Relaxed surfaces of Fe3Co7 (P4/mmm)

Miller indices refer to the conventional cell with roughly a = 2.8 Å, c = 14.1 Å. A slab's termination, or an adsorbate's site, needn't be the most stable one. Unless it was free, the lattice is the bulk crystal's, which may come from another functional.

A (110) slab (42 Co and 18 Fe atoms, net moment 131.6 μB), relaxed in r2SCAN with the first 20 atoms held:
60
Lattice="3.9909 0 0 0 14.0947 0 0 0 24.1172" pbc="T T F"
Fe 0 0 11.061
Co 1.995 1.417 11.061
Fe 0 2.854 11.061
Co 1.995 4.25 11.061
Co 0 5.677 11.061
Co 1.995 7.047 11.061
Co 0 8.418 11.061
Co 1.995 9.845 11.061
Fe 0 11.24 11.061
Co 1.995 12.677 11.061
Fe 1.995 0 13.056
Co 0 1.417 13.056
Fe 1.995 2.854 13.056
Co 0 4.25 13.056
Co 1.995 5.677 13.056
Co 0 7.047 13.056
Co 1.995 8.418 13.056
Co 0 9.845 13.056
Fe 1.995 11.24 13.056
Co 0 12.677 13.056
Fe 0 0 7.041
Co 1.995 1.426 7.135
Fe 0 2.837 7.054
Co 1.995 4.278 7.142
Co 0 5.655 7.146
Co 1.995 7.047 7.127
Co 0 8.44 7.146
Co 1.995 9.816 7.142
Fe 0 11.258 7.054
Co 1.995 12.669 7.135
Fe 1.995 0 9.039
Fe 1.995 2.843 9.044
Co 1.995 5.67 9.046
Co 1.995 8.425 9.046
Fe 1.995 11.252 9.044
Co 0 1.415 9.056
Co 0 4.232 9.064
Co 0 7.047 9.08
Co 0 9.862 9.064
Co 0 12.679 9.056
Co 1.995 7.047 15.037
Fe 0 0 15.078
Co 1.995 1.415 15.061
Fe 0 2.843 15.074
Co 1.995 4.232 15.053
Co 0 5.67 15.071
Co 0 8.425 15.071
Co 1.995 9.862 15.053
Fe 0 11.252 15.074
Co 1.995 12.679 15.061
Co 0 1.426 16.982
Co 0 4.278 16.975
Co 1.995 5.655 16.971
Co 0 7.047 16.99
Co 1.995 8.44 16.971
Co 0 9.816 16.975
Co 0 12.669 16.982
Fe 1.995 0 17.076
Fe 1.995 2.837 17.063
Fe 1.995 11.258 17.063

A (105) slab (42 Co and 18 Fe atoms, net moment 131.7 μB), relaxed in r2SCAN with the first 20 atoms held:
60
Lattice="2.822 0 0 0 19.9436 0 0 0 24.1673" pbc="T T F"
Co 0 1.956 11.059
Co 1.411 3.963 11.072
Fe 0 5.947 11.061
Co 1.411 7.961 11.081
Fe 0 9.961 11.086
Co 1.411 11.961 11.092
Fe 0 13.975 11.112
Co 1.411 15.959 11.101
Co 0 17.966 11.114
Co 1.411 19.933 11.086
Co 1.411 1.967 13.066
Fe 0 3.951 13.056
Co 1.411 5.965 13.075
Fe 0 7.965 13.081
Co 1.411 9.964 13.086
Fe 0 11.978 13.106
Co 1.411 13.963 13.096
Co 0 15.97 13.109
Co 1.411 17.936 13.081
Co 0 19.903 13.053
Co 1.411 3.959 7.128
Co 0 5.947 7.148
Co 1.411 7.944 7.122
Fe 0 9.955 7.074
Fe 0 13.962 7.086
Fe 0 17.947 7.086
Co 1.411 0.003 7.205
Co 0 1.969 7.175
Co 1.411 11.959 7.159
Co 1.411 15.956 7.173
Co 0 3.951 9.023
Fe 0 7.943 9.041
Co 0 0.008 9.095
Co 1.411 1.989 9.105
Co 1.411 5.949 9.094
Co 1.411 9.955 9.082
Fe 0 11.963 9.072
Co 1.411 13.96 9.096
Fe 0 15.97 9.093
Co 1.411 17.957 9.096
Fe 0 1.955 15.074
Co 1.411 3.966 15.071
Fe 0 5.962 15.095
Co 1.411 7.971 15.085
Fe 0 9.982 15.126
Co 1.411 11.977 15.073
Co 0 13.975 15.145
Co 1.411 15.936 15.062
Co 0 17.918 15.073
Co 1.411 19.912 15.071
Co 1.411 1.97 16.994
Co 1.411 5.967 17.009
Co 1.411 9.982 17.046
Co 0 11.979 17.02
Co 1.411 13.967 17.039
Co 0 15.956 16.992
Co 1.411 17.923 16.962
Fe 0 3.964 17.082
Fe 0 7.97 17.093
Fe 0 19.922 17.082

A (001) slab (7 Co and 3 Fe atoms, net moment 22.1 μB), relaxed in r2SCAN with the first 4 atoms held:
10
Lattice="2.822 0 0 0 2.822 0 0 0 26.8644" pbc="T T F"
Fe 0 0 11.263
Co 1.411 1.411 12.7
Fe 0 0 14.117
Co 1.411 1.411 15.534
Co 1.411 1.411 7.169
Co 0 0 8.392
Co 1.411 1.411 9.884
Fe 0 0 16.956
Co 1.411 1.411 18.416
Co 0 0 19.712

A (111) slab (42 Co and 18 Fe atoms, net moment 131.9 μB), relaxed in r2SCAN with the first 22 atoms held:
60
Lattice="3.9909 0 0 1.9954 14.2352 0 0 0 25.7958" pbc="T T F"
Co 3.991 12.273 10.823
Fe 1.995 13.676 11.021
Co 1.995 0.844 11.22
Fe 3.991 2.267 11.422
Co 1.995 3.648 11.617
Co 3.991 5.062 11.817
Co 1.995 6.418 12.009
Co 3.991 7.775 12.201
Co 1.995 9.188 12.402
Fe 3.991 10.57 12.597
Co 1.995 11.993 12.799
Fe 3.991 13.396 12.997
Co 3.991 0.564 13.196
Fe 1.995 1.987 13.397
Co 3.991 3.368 13.593
Co 1.995 4.782 13.793
Co 3.991 6.139 13.985
Co 1.995 7.495 14.177
Co 3.991 8.909 14.377
Fe 1.995 10.29 14.573
Co 3.991 11.713 14.774
Fe 1.995 13.116 14.973
Fe 3.991 0.063 7.166
Co 1.995 1.457 7.372
Fe 3.991 2.859 7.465
Co 1.995 4.226 7.771
Co 3.991 5.618 7.917
Co 1.995 6.974 8.123
Co 3.991 8.345 8.303
Co 1.995 9.729 8.543
Fe 3.991 11.161 8.603
Co 1.995 12.542 8.882
Fe 3.991 13.905 8.936
Co 3.991 1.126 9.246
Fe 1.995 2.535 9.449
Co 3.991 3.928 9.634
Co 1.995 5.345 9.853
Co 3.991 6.704 10.021
Co 1.995 8.065 10.229
Co 3.991 9.489 10.406
Fe 1.995 10.86 10.617
Co 1.995 0.285 15.177
Fe 3.991 1.691 15.396
Co 1.995 3.066 15.573
Co 3.991 4.484 15.783
Co 1.995 5.847 15.944
Co 3.991 7.203 16.148
Co 1.995 8.63 16.34
Fe 3.991 10.024 16.572
Co 1.995 11.447 16.799
Fe 3.991 12.844 16.949
Co 3.991 0.009 17.099
Fe 1.995 1.412 17.364
Co 3.991 2.843 17.481
Co 1.995 4.204 17.671
Co 3.991 5.576 17.873
Co 1.995 6.95 18.052
Co 3.991 8.284 18.238
Fe 1.995 9.656 18.46
Co 3.991 11.069 18.637
